Relaxed structures from a DFT study of the etch step *AlCl2 + *Cl → AlCl3(g) (the Al is an adatom, and takes Cl from the terrace) on RuAl(110) with 6.0 Cl per nm² on its terrace

They can include metastable forms and reference structures, such as a clean host or a free molecule. Learned potentials proposed many of the starting structures, and made any amorphous part.

A slab (Al33Cl8Ru32), relaxed in r2SCAN+rVV10 with the first 32 atoms held:
73
Lattice="11.9071 0 0 -5.9535 8.4196 0 0 0 22.5" pbc="T T F"
Al 1.488 0 6
Al 4.465 0 6
Al 7.442 0 6
Al 10.419 0 6
Ru 0 2.105 6
Ru 2.977 2.105 6
Ru 5.954 2.105 6
Ru 8.93 2.105 6
Al -1.488 4.21 6
Al 1.488 4.21 6
Al 4.465 4.21 6
Al 7.442 4.21 6
Ru -2.977 6.315 6
Ru 0 6.315 6
Ru 2.977 6.315 6
Ru 5.954 6.315 6
Ru 0 0 8.105
Ru 2.977 0 8.105
Ru 5.954 0 8.105
Ru 8.93 0 8.105
Al -1.488 2.105 8.105
Al 1.488 2.105 8.105
Al 4.465 2.105 8.105
Al 7.442 2.105 8.105
Ru -2.977 4.21 8.105
Ru 0 4.21 8.105
Ru 2.977 4.21 8.105
Ru 5.954 4.21 8.105
Al -4.465 6.315 8.105
Al -1.488 6.315 8.105
Al 1.488 6.315 8.105
Al 4.465 6.315 8.105
Al 1.486 0.014 10.233
Al 4.466 0.002 10.2
Ru -0.012 2.105 10.178
Ru 2.994 2.113 10.193
Ru 5.951 2.1 10.199
Ru 8.92 2.089 10.195
Al -1.518 4.208 10.214
Al 1.492 4.204 10.184
Al 4.476 4.224 10.234
Al 7.462 4.216 10.18
Ru -2.976 6.33 10.2
Ru -0.004 6.311 10.183
Ru 2.975 6.307 10.192
Ru 5.967 6.316 10.202
Al 1.49 8.4 10.229
Al 4.47 8.405 10.213
Al 7.457 2.004 12.198
Al -1.518 2.15 12.184
Al 1.464 2.118 12.182
Al 4.479 2.243 12.211
Al -4.453 6.333 12.196
Al 1.467 6.261 12.177
Al 4.488 6.273 12.186
Al -1.512 6.362 12.188
Ru -0.036 4.185 12.263
Ru 5.908 0.001 12.408
Ru 11.874 0.03 12.444
Ru 3.026 0.06 12.42
Ru 2.893 4.222 12.392
Ru 6.057 4.233 12.407
Ru 8.883 4.226 12.425
Ru 3.01 8.37 12.429
Cl -1.411 5.065 14.142
Cl 1.436 7.472 14.147
Cl 4.521 1.027 14.205
Cl 10.368 1.007 14.209
Cl 7.462 3.213 14.199
Cl -4.407 7.566 14.159
Al 4.529 4.53 14.317
Cl 2.485 3.849 14.848
Cl 5.28 5.393 16.085

A slab (Al33Cl8Ru32), relaxed in r2SCAN+rVV10 with the first 32 atoms held:
73
Lattice="11.9071 0 0 -5.9535 8.4196 0 0 0 22.5" pbc="T T F"
Al 1.488 0 6
Al 4.465 0 6
Al 7.442 0 6
Al 10.419 0 6
Ru 0 2.105 6
Ru 2.977 2.105 6
Ru 5.954 2.105 6
Ru 8.93 2.105 6
Al -1.488 4.21 6
Al 1.488 4.21 6
Al 4.465 4.21 6
Al 7.442 4.21 6
Ru -2.977 6.315 6
Ru 0 6.315 6
Ru 2.977 6.315 6
Ru 5.954 6.315 6
Ru 0 0 8.105
Ru 2.977 0 8.105
Ru 5.954 0 8.105
Ru 8.93 0 8.105
Al -1.488 2.105 8.105
Al 1.488 2.105 8.105
Al 4.465 2.105 8.105
Al 7.442 2.105 8.105
Ru -2.977 4.21 8.105
Ru 0 4.21 8.105
Ru 2.977 4.21 8.105
Ru 5.954 4.21 8.105
Al -4.465 6.315 8.105
Al -1.488 6.315 8.105
Al 1.488 6.315 8.105
Al 4.465 6.315 8.105
Al 1.498 0.02 10.236
Ru -0.003 2.107 10.203
Ru 3.009 2.128 10.175
Ru 5.94 2.111 10.196
Ru 8.902 2.086 10.159
Al -1.507 4.197 10.229
Al 1.478 4.211 10.217
Al 4.473 4.245 10.239
Al 7.464 4.218 10.184
Ru -2.973 6.325 10.203
Ru -0.001 6.303 10.205
Ru 2.973 6.315 10.187
Ru 5.969 6.323 10.204
Al -1.484 8.418 10.197
Al 1.457 8.409 10.206
Al 4.487 8.416 10.205
Al 7.442 2.035 12.185
Al 10.304 2.017 12.173
Al 1.555 2.156 12.166
Al 4.478 2.253 12.226
Al 1.428 6.217 12.226
Al -4.44 6.319 12.192
Al -1.504 6.356 12.18
Al 4.503 6.363 12.201
Ru -0.075 4.143 12.334
Ru 2.909 8.378 12.275
Ru 5.921 0.003 12.447
Ru 0.038 0.06 12.378
Ru 3.055 0.063 12.415
Ru 8.882 4.184 12.422
Ru 2.941 4.259 12.404
Ru 6.036 4.25 12.408
Cl -0.062 2.063 14.049
Cl -1.474 5.147 14.143
Cl -4.391 7.54 14.144
Cl 4.517 1.01 14.216
Cl 7.414 3.25 14.208
Cl 1.506 7.573 14.188
Al 4.609 4.652 14.349
Cl 2.6 3.938 14.873
Cl 5.363 5.513 16.116

A slab (Al33Cl8Ru32), relaxed in r2SCAN+rVV10 with the first 32 atoms held:
73
Lattice="11.9071 0 0 -5.9535 8.4196 0 0 0 22.5" pbc="T T F"
Al 1.488 0 6
Al 4.465 0 6
Al 7.442 0 6
Al 10.419 0 6
Ru 0 2.105 6
Ru 2.977 2.105 6
Ru 5.954 2.105 6
Ru 8.93 2.105 6
Al -1.488 4.21 6
Al 1.488 4.21 6
Al 4.465 4.21 6
Al 7.442 4.21 6
Ru -2.977 6.315 6
Ru 0 6.315 6
Ru 2.977 6.315 6
Ru 5.954 6.315 6
Ru 0 0 8.105
Ru 2.977 0 8.105
Ru 5.954 0 8.105
Ru 8.93 0 8.105
Al -1.488 2.105 8.105
Al 1.488 2.105 8.105
Al 4.465 2.105 8.105
Al 7.442 2.105 8.105
Ru -2.977 4.21 8.105
Ru 0 4.21 8.105
Ru 2.977 4.21 8.105
Ru 5.954 4.21 8.105
Al -4.465 6.315 8.105
Al -1.488 6.315 8.105
Al 1.488 6.315 8.105
Al 4.465 6.315 8.105
Al 4.408 4.18 10.128
Al 1.473 0.01 10.237
Al 10.417 0.011 10.214
Ru -0.001 2.117 10.214
Ru 2.979 2.093 10.216
Ru 5.971 2.074 10.212
Ru 8.925 2.101 10.228
Al -1.497 4.226 10.242
Al 1.487 4.208 10.228
Al 7.505 4.205 10.15
Ru -3.007 6.335 10.204
Ru 0.019 6.317 10.191
Ru 3.005 6.306 10.166
Ru 5.934 6.322 10.161
Al -1.49 8.417 10.238
Al 1.513 8.406 10.231
Ru 5.883 4.189 12.131
Al -1.496 6.411 12.144
Al 10.412 2.064 12.189
Al 1.469 2.226 12.207
Al 7.447 2.235 12.248
Al 1.59 6.245 12.171
Al 4.479 6.262 12.205
Al 7.315 6.252 12.219
Al 4.492 1.991 12.251
Ru 3.026 4.184 12.392
Ru -2.974 4.282 12.401
Ru -0.044 4.279 12.358
Ru -3.069 8.396 12.372
Ru 0.099 8.367 12.353
Ru 3.018 8.372 12.424
Ru 5.923 8.411 12.429
Cl -3.126 6.308 14.081
Cl 0.146 6.296 14.063
Cl 1.453 0.996 14.156
Cl 7.489 0.981 14.159
Cl -1.498 3.25 14.154
Cl 4.469 7.499 14.248
Al 5.148 4.335 14.365
Cl 2.976 4.197 14.87
Cl 6.178 4.4 16.2

A slab (Al33Cl8Ru32, net moment 4.1 μB), relaxed in r2SCAN+rVV10 with the first 32 atoms held:
73
Lattice="11.9071 0 0 -5.9535 8.4196 0 0 0 22.5" pbc="T T F"
Al 1.488 0 6
Al 4.465 0 6
Al 7.442 0 6
Al 10.419 0 6
Ru 0 2.105 6
Ru 2.977 2.105 6
Ru 5.954 2.105 6
Ru 8.93 2.105 6
Al -1.488 4.21 6
Al 1.488 4.21 6
Al 4.465 4.21 6
Al 7.442 4.21 6
Ru -2.977 6.315 6
Ru 0 6.315 6
Ru 2.977 6.315 6
Ru 5.954 6.315 6
Ru 0 0 8.105
Ru 2.977 0 8.105
Ru 5.954 0 8.105
Ru 8.93 0 8.105
Al -1.488 2.105 8.105
Al 1.488 2.105 8.105
Al 4.465 2.105 8.105
Al 7.442 2.105 8.105
Ru -2.977 4.21 8.105
Ru 0 4.21 8.105
Ru 2.977 4.21 8.105
Ru 5.954 4.21 8.105
Al -4.465 6.315 8.105
Al -1.488 6.315 8.105
Al 1.488 6.315 8.105
Al 4.465 6.315 8.105
Al 1.487 0.013 10.229
Al 4.465 0.002 10.199
Ru -0.012 2.103 10.179
Ru 2.994 2.112 10.194
Ru 5.95 2.099 10.201
Ru 8.92 2.089 10.197
Al -1.515 4.208 10.215
Al 1.49 4.204 10.184
Al 4.476 4.224 10.235
Al 7.461 4.215 10.181
Ru -2.976 6.33 10.202
Ru -0.004 6.313 10.185
Ru 2.974 6.307 10.194
Ru 5.967 6.317 10.204
Al 1.49 8.4 10.226
Al 4.469 8.405 10.213
Al 7.457 2.006 12.197
Al -1.517 2.149 12.184
Al 1.465 2.118 12.18
Al 4.478 2.244 12.213
Al -4.453 6.332 12.199
Al 1.466 6.263 12.179
Al 4.488 6.272 12.186
Al -1.511 6.361 12.185
Ru -0.034 4.185 12.268
Ru 5.908 0.002 12.407
Ru 11.876 0.03 12.444
Ru 3.025 0.061 12.42
Ru 2.89 4.222 12.392
Ru 6.057 4.233 12.408
Ru 8.882 4.226 12.425
Ru 3.008 8.37 12.43
Cl -1.414 5.071 14.14
Cl 4.521 1.028 14.209
Cl 10.369 1.002 14.209
Cl 7.463 3.21 14.2
Cl 1.437 7.469 14.156
Cl -4.407 7.556 14.169
Al 4.527 4.53 14.317
Cl 2.484 3.841 14.849
Cl 5.276 5.394 16.084

A slab (Al32Cl5Ru32, net moment 0.7 μB), relaxed in r2SCAN+rVV10 with the first 32 atoms held:
69
Lattice="11.9071 0 0 -5.9535 8.4196 0 0 0 22.5" pbc="T T F"
Al 1.488 0 6
Al 4.465 0 6
Al 7.442 0 6
Al 10.419 0 6
Ru 0 2.105 6
Ru 2.977 2.105 6
Ru 5.954 2.105 6
Ru 8.93 2.105 6
Al -1.488 4.21 6
Al 1.488 4.21 6
Al 4.465 4.21 6
Al 7.442 4.21 6
Ru -2.977 6.315 6
Ru 0 6.315 6
Ru 2.977 6.315 6
Ru 5.954 6.315 6
Ru 0 0 8.105
Ru 2.977 0 8.105
Ru 5.954 0 8.105
Ru 8.93 0 8.105
Al -1.488 2.105 8.105
Al 1.488 2.105 8.105
Al 4.465 2.105 8.105
Al 7.442 2.105 8.105
Ru -2.977 4.21 8.105
Ru 0 4.21 8.105
Ru 2.977 4.21 8.105
Ru 5.954 4.21 8.105
Al -4.465 6.315 8.105
Al -1.488 6.315 8.105
Al 1.488 6.315 8.105
Al 4.465 6.315 8.105
Al 1.468 0.01 10.222
Al 4.461 0.016 10.163
Ru -0.008 2.106 10.197
Ru 2.976 2.106 10.191
Ru 5.956 2.103 10.189
Ru 8.928 2.1 10.207
Al -1.504 4.212 10.209
Al 1.483 4.207 10.176
Al 4.476 4.212 10.18
Al 7.455 4.217 10.211
Ru -2.969 6.326 10.199
Ru 0.001 6.323 10.191
Ru 2.97 6.314 10.201
Ru 5.958 6.316 10.201
Al 1.507 8.415 10.217
Al 4.467 8.405 10.217
Al -1.497 2.139 12.207
Al 7.467 2.061 12.211
Al 1.447 2.166 12.242
Al 1.504 6.215 12.237
Al 4.482 6.243 12.247
Al 7.443 6.299 12.211
Al -1.511 6.427 12.221
Ru 5.94 0.037 12.304
Ru 2.984 0.097 12.316
Al 4.486 2.112 12.268
Ru -0.034 4.212 12.306
Ru 2.995 4.166 12.267
Ru 5.985 4.208 12.326
Ru -2.969 4.228 12.432
Ru 2.991 8.365 12.449
Ru 5.926 8.402 12.462
Cl 10.37 0.957 14.223
Cl 7.414 3.324 14.206
Cl -1.405 5.133 14.17
Cl -4.329 7.63 14.176
Cl 1.344 7.598 14.168

A slab (Al32Cl5Ru32, net moment 5.9 μB), relaxed in r2SCAN+rVV10 with the first 32 atoms held:
69
Lattice="11.9071 0 0 -5.9535 8.4196 0 0 0 22.5" pbc="T T F"
Al 1.488 0 6
Al 4.465 0 6
Al 7.442 0 6
Al 10.419 0 6
Ru 0 2.105 6
Ru 2.977 2.105 6
Ru 5.954 2.105 6
Ru 8.93 2.105 6
Al -1.488 4.21 6
Al 1.488 4.21 6
Al 4.465 4.21 6
Al 7.442 4.21 6
Ru -2.977 6.315 6
Ru 0 6.315 6
Ru 2.977 6.315 6
Ru 5.954 6.315 6
Ru 0 0 8.105
Ru 2.977 0 8.105
Ru 5.954 0 8.105
Ru 8.93 0 8.105
Al -1.488 2.105 8.105
Al 1.488 2.105 8.105
Al 4.465 2.105 8.105
Al 7.442 2.105 8.105
Ru -2.977 4.21 8.105
Ru 0 4.21 8.105
Ru 2.977 4.21 8.105
Ru 5.954 4.21 8.105
Al -4.465 6.315 8.105
Al -1.488 6.315 8.105
Al 1.488 6.315 8.105
Al 4.465 6.315 8.105
Al 1.478 0.008 10.214
Al 4.473 0.003 10.181
Al 7.431 0.003 10.175
Al 10.427 0.007 10.217
Ru 0 2.105 10.214
Ru 2.996 2.106 10.162
Ru 5.954 2.105 10.192
Ru 8.911 2.104 10.162
Al -1.478 4.202 10.214
Al 1.48 4.202 10.216
Al 4.475 4.207 10.175
Al 7.434 4.206 10.181
Ru -2.977 6.315 10.211
Ru 0.002 6.309 10.233
Ru 2.977 6.315 10.214
Ru 5.952 6.32 10.233
Al 4.469 2.012 12.236
Al 10.327 2.002 12.181
Al 1.58 2.207 12.181
Al 7.438 2.198 12.236
Al 7.433 6.194 12.25
Al -1.479 6.435 12.25
Ru 2.954 0.044 12.309
Ru 8.799 0.039 12.286
Ru 6.012 0.051 12.335
Ru 3.107 4.171 12.288
Ru 5.895 4.158 12.335
Ru 8.954 4.165 12.309
Al 1.488 6.128 12.281
Al 4.465 6.502 12.281
Ru 0.079 0.066 12.386
Ru -0.078 4.144 12.386
Cl 0.001 2.104 14.062
Cl -1.559 5.135 14.168
Cl 4.478 5.126 14.188
Cl -4.395 7.493 14.169
Cl 1.476 7.504 14.188

A slab (Al32Cl5Ru32, net moment 6.4 μB), relaxed in r2SCAN+rVV10 with the first 32 atoms held:
69
Lattice="11.9071 0 0 -5.9535 8.4196 0 0 0 22.5" pbc="T T F"
Al 1.488 0 6
Al 4.465 0 6
Al 7.442 0 6
Al 10.419 0 6
Ru 0 2.105 6
Ru 2.977 2.105 6
Ru 5.954 2.105 6
Ru 8.93 2.105 6
Al -1.488 4.21 6
Al 1.488 4.21 6
Al 4.465 4.21 6
Al 7.442 4.21 6
Ru -2.977 6.315 6
Ru 0 6.315 6
Ru 2.977 6.315 6
Ru 5.954 6.315 6
Ru 0 0 8.105
Ru 2.977 0 8.105
Ru 5.954 0 8.105
Ru 8.93 0 8.105
Al -1.488 2.105 8.105
Al 1.488 2.105 8.105
Al 4.465 2.105 8.105
Al 7.442 2.105 8.105
Ru -2.977 4.21 8.105
Ru 0 4.21 8.105
Ru 2.977 4.21 8.105
Ru 5.954 4.21 8.105
Al -4.465 6.315 8.105
Al -1.488 6.315 8.105
Al 1.488 6.315 8.105
Al 4.465 6.315 8.105
Al 4.481 0.002 10.217
Al 7.433 0.007 10.221
Ru 0.012 2.096 10.204
Ru 2.948 2.096 10.169
Ru 5.954 2.107 10.223
Ru 8.955 2.104 10.167
Al -1.487 4.202 10.177
Al 1.481 4.202 10.17
Al 4.477 4.195 10.208
Al 7.441 4.208 10.212
Ru -2.963 6.318 10.206
Ru -0.002 6.318 10.231
Ru 2.975 6.31 10.205
Ru 5.941 6.304 10.222
Al -4.477 8.393 10.168
Al 4.468 8.414 10.183
Al 4.378 2.021 12.187
Al 10.418 2.018 12.245
Al 7.541 2.198 12.19
Al 1.479 6.206 12.238
Al 7.442 6.188 12.24
Ru 8.92 0.041 12.314
Al 1.486 2.209 12.305
Ru -2.86 4.188 12.321
Ru -0.055 4.165 12.306
Ru 2.998 4.174 12.29
Al 4.482 6.429 12.261
Al -1.501 6.494 12.298
Ru -5.872 8.41 12.342
Ru -3.108 8.411 12.279
Ru 6.021 0.066 12.4
Ru 5.894 4.163 12.406
Cl 5.952 2.106 14.073
Cl -1.379 5.073 14.211
Cl 4.33 5.087 14.18
Cl 1.56 7.5 14.159
Cl 1.492 0.73 14.286

A slab (Al32Cl5Ru32, net moment 3.9 μB), relaxed in r2SCAN+rVV10 with the first 32 atoms held:
69
Lattice="11.9071 0 0 -5.9535 8.4196 0 0 0 22.5" pbc="T T F"
Al 1.488 0 6
Al 4.465 0 6
Al 7.442 0 6
Al 10.419 0 6
Ru 0 2.105 6
Ru 2.977 2.105 6
Ru 5.954 2.105 6
Ru 8.93 2.105 6
Al -1.488 4.21 6
Al 1.488 4.21 6
Al 4.465 4.21 6
Al 7.442 4.21 6
Ru -2.977 6.315 6
Ru 0 6.315 6
Ru 2.977 6.315 6
Ru 5.954 6.315 6
Ru 0 0 8.105
Ru 2.977 0 8.105
Ru 5.954 0 8.105
Ru 8.93 0 8.105
Al -1.488 2.105 8.105
Al 1.488 2.105 8.105
Al 4.465 2.105 8.105
Al 7.442 2.105 8.105
Ru -2.977 4.21 8.105
Ru 0 4.21 8.105
Ru 2.977 4.21 8.105
Ru 5.954 4.21 8.105
Al -4.465 6.315 8.105
Al -1.488 6.315 8.105
Al 1.488 6.315 8.105
Al 4.465 6.315 8.105
Ru 2.991 2.117 10.149
Al 1.485 0.02 10.211
Al 4.48 0.001 10.191
Al 10.422 0.015 10.223
Ru -0.001 2.117 10.215
Ru 5.958 2.11 10.188
Ru 8.91 2.104 10.165
Al -1.5 4.212 10.207
Al 1.487 4.222 10.179
Al 4.485 4.215 10.233
Al 7.427 4.212 10.206
Ru -2.978 6.322 10.204
Ru -0.004 6.308 10.214
Ru 2.981 6.314 10.196
Ru 5.963 6.323 10.238
Al 1.484 8.413 10.182
Al 1.602 2.038 12.199
Al 7.424 2.036 12.237
Al 4.499 2.105 12.182
Al 10.294 2.179 12.198
Al 4.467 6.271 12.204
Ru 3.083 0.042 12.288
Ru 8.911 0.01 12.342
Ru 0.069 4.149 12.301
Ru 8.815 4.177 12.298
Al -1.478 6.15 12.256
Al 1.498 6.268 12.254
Al -4.466 6.5 12.265
Ru -0.06 0.085 12.378
Ru 2.993 4.172 12.351
Ru 0.003 8.413 12.356
Ru 5.956 4.149 12.541
Cl 0.016 2.217 14.052
Cl 7.576 5.169 14.189
Cl -1.522 7.543 14.186
Cl 4.458 7.534 14.169
Cl 4.305 4.075 14.343

A slab (Al33Cl8Ru32, net moment 3.5 μB), relaxed in r2SCAN+rVV10 with the first 32 atoms held:
73
Lattice="11.9071 0 0 -5.9535 8.4196 0 0 0 22.5" pbc="T T F"
Al 1.488 0 6
Al 4.465 0 6
Al 7.442 0 6
Al 10.419 0 6
Ru 0 2.105 6
Ru 2.977 2.105 6
Ru 5.954 2.105 6
Ru 8.93 2.105 6
Al -1.488 4.21 6
Al 1.488 4.21 6
Al 4.465 4.21 6
Al 7.442 4.21 6
Ru -2.977 6.315 6
Ru 0 6.315 6
Ru 2.977 6.315 6
Ru 5.954 6.315 6
Ru 0 0 8.105
Ru 2.977 0 8.105
Ru 5.954 0 8.105
Ru 8.93 0 8.105
Al -1.488 2.105 8.105
Al 1.488 2.105 8.105
Al 4.465 2.105 8.105
Al 7.442 2.105 8.105
Ru -2.977 4.21 8.105
Ru 0 4.21 8.105
Ru 2.977 4.21 8.105
Ru 5.954 4.21 8.105
Al -4.465 6.315 8.105
Al -1.488 6.315 8.105
Al 1.488 6.315 8.105
Al 4.465 6.315 8.105
Ru 5.936 2.097 10.143
Al 1.496 0.002 10.21
Al 4.44 0.003 10.197
Al 10.424 0.008 10.23
Ru 0.027 2.118 10.173
Ru 2.96 2.118 10.192
Ru 8.932 2.1 10.205
Al -1.499 4.21 10.222
Al 1.491 4.239 10.246
Al 4.465 4.214 10.191
Al 7.452 4.193 10.225
Ru -2.974 6.309 10.219
Ru -0.011 6.307 10.193
Ru 2.987 6.318 10.202
Ru 5.958 6.319 10.197
Al 1.497 8.413 10.212
Al 7.344 1.997 12.177
Al -1.424 2.138 12.166
Al 4.481 2.134 12.183
Al 1.498 2.219 12.222
Al 4.49 6.257 12.199
Al -4.456 6.376 12.194
Al 1.492 6.38 12.198
Ru 5.852 0.008 12.268
Ru 5.974 4.155 12.289
Al -1.527 6.211 12.25
Ru 0.047 0.045 12.409
Ru 2.97 0.045 12.449
Ru 8.983 0.039 12.365
Ru 8.877 4.141 12.384
Ru -0.023 4.235 12.419
Ru 3.041 4.234 12.412
Cl 8.893 2.05 14.052
Cl 7.379 5.112 14.136
Cl 4.523 7.472 14.14
Cl 1.498 0.922 14.2
Cl -1.488 7.53 14.186
Al 1.563 4.835 14.461
Cl -0.309 3.793 14.891
Cl 3.435 3.751 14.865
Cl 1.565 6.559 15.698

A slab (Al33Cl8Ru32, net moment 3.8 μB), relaxed in r2SCAN+rVV10 with the first 32 atoms held:
73
Lattice="11.9071 0 0 -5.9535 8.4196 0 0 0 22.5" pbc="T T F"
Al 1.488 0 6
Al 4.465 0 6
Al 7.442 0 6
Al 10.419 0 6
Ru 0 2.105 6
Ru 2.977 2.105 6
Ru 5.954 2.105 6
Ru 8.93 2.105 6
Al -1.488 4.21 6
Al 1.488 4.21 6
Al 4.465 4.21 6
Al 7.442 4.21 6
Ru -2.977 6.315 6
Ru 0 6.315 6
Ru 2.977 6.315 6
Ru 5.954 6.315 6
Ru 0 0 8.105
Ru 2.977 0 8.105
Ru 5.954 0 8.105
Ru 8.93 0 8.105
Al -1.488 2.105 8.105
Al 1.488 2.105 8.105
Al 4.465 2.105 8.105
Al 7.442 2.105 8.105
Ru -2.977 4.21 8.105
Ru 0 4.21 8.105
Ru 2.977 4.21 8.105
Ru 5.954 4.21 8.105
Al -4.465 6.315 8.105
Al -1.488 6.315 8.105
Al 1.488 6.315 8.105
Al 4.465 6.315 8.105
Al 1.489 0.002 10.216
Al 4.467 0.002 10.213
Al 10.416 0.003 10.213
Ru 0.014 2.105 10.189
Ru 2.962 2.105 10.189
Ru 5.954 2.098 10.177
Ru 8.93 2.099 10.177
Al -1.486 4.206 10.19
Al 1.489 4.227 10.239
Al 4.465 4.207 10.189
Al 7.441 4.204 10.217
Ru -2.974 6.315 10.197
Ru -0.009 6.313 10.203
Ru 2.986 6.313 10.203
Ru 5.951 6.316 10.197
Al 1.489 8.41 10.23
Al 4.477 2.106 12.172
Al 7.441 2.126 12.16
Al 10.407 2.109 12.173
Al 1.488 2.21 12.198
Al -1.495 6.258 12.219
Al 1.489 6.297 12.193
Al 4.472 6.26 12.218
Al -4.466 6.387 12.191
Ru 5.961 4.185 12.33
Ru 8.92 4.185 12.324
Ru -0.009 0.026 12.413
Ru 2.986 0.026 12.412
Ru 5.935 0.016 12.442
Ru 8.949 0.017 12.44
Ru -0.071 4.214 12.404
Ru 3.051 4.213 12.402
Cl 1.489 0.929 14.147
Cl 7.444 5.03 14.125
Cl 7.443 0.974 14.171
Cl -1.543 7.458 14.188
Cl 4.518 7.458 14.188
Al 1.49 4.698 14.439
Cl 3.41 3.672 14.85
Cl -0.428 3.671 14.852
Cl 1.49 6.358 15.761

A slab (Al33Cl8Ru32, net moment 2.4 μB), relaxed in r2SCAN+rVV10 with the first 32 atoms held:
73
Lattice="11.9071 0 0 -5.9535 8.4196 0 0 0 22.5" pbc="T T F"
Al 1.488 0 6
Al 4.465 0 6
Al 7.442 0 6
Al 10.419 0 6
Ru 0 2.105 6
Ru 2.977 2.105 6
Ru 5.954 2.105 6
Ru 8.93 2.105 6
Al -1.488 4.21 6
Al 1.488 4.21 6
Al 4.465 4.21 6
Al 7.442 4.21 6
Ru -2.977 6.315 6
Ru 0 6.315 6
Ru 2.977 6.315 6
Ru 5.954 6.315 6
Ru 0 0 8.105
Ru 2.977 0 8.105
Ru 5.954 0 8.105
Ru 8.93 0 8.105
Al -1.488 2.105 8.105
Al 1.488 2.105 8.105
Al 4.465 2.105 8.105
Al 7.442 2.105 8.105
Ru -2.977 4.21 8.105
Ru 0 4.21 8.105
Ru 2.977 4.21 8.105
Ru 5.954 4.21 8.105
Al -4.465 6.315 8.105
Al -1.488 6.315 8.105
Al 1.488 6.315 8.105
Al 4.465 6.315 8.105
Al 4.447 0.015 10.211
Al 7.449 0.015 10.189
Al 10.435 0.014 10.194
Ru 0.004 2.119 10.207
Ru 2.959 2.109 10.2
Ru 5.964 2.105 10.195
Ru 8.934 2.118 10.19
Al -1.489 4.231 10.243
Al 1.489 4.217 10.213
Al 7.445 4.195 10.22
Ru -2.998 6.316 10.194
Ru 0.02 6.329 10.188
Ru 3.004 6.304 10.163
Ru 5.919 6.3 10.179
Al -4.482 8.417 10.231
Al 4.47 4.175 10.252
Al -1.496 6.377 12.15
Al 4.456 2.033 12.169
Al 7.488 2.049 12.235
Al 10.416 2.079 12.166
Al 1.462 2.18 12.203
Al 4.485 6.17 12.245
Al 1.568 6.325 12.183
Al 7.359 6.275 12.171
Ru 0.036 8.413 12.284
Ru 3.04 8.399 12.278
Ru 6.015 4.121 12.434
Ru -2.953 4.23 12.385
Ru 2.938 4.183 12.423
Ru -0.004 4.283 12.366
Ru -3.054 8.383 12.365
Ru 5.888 8.379 12.429
Cl 1.422 0.965 14.149
Cl -1.411 3.285 14.138
Cl -3.067 6.383 14.054
Cl 0.16 6.528 14.065
Cl 4.344 7.554 14.198
Al 4.501 3.486 14.456
Cl 2.633 4.516 14.906
Cl 6.275 4.658 14.92
Cl 4.606 1.682 15.581
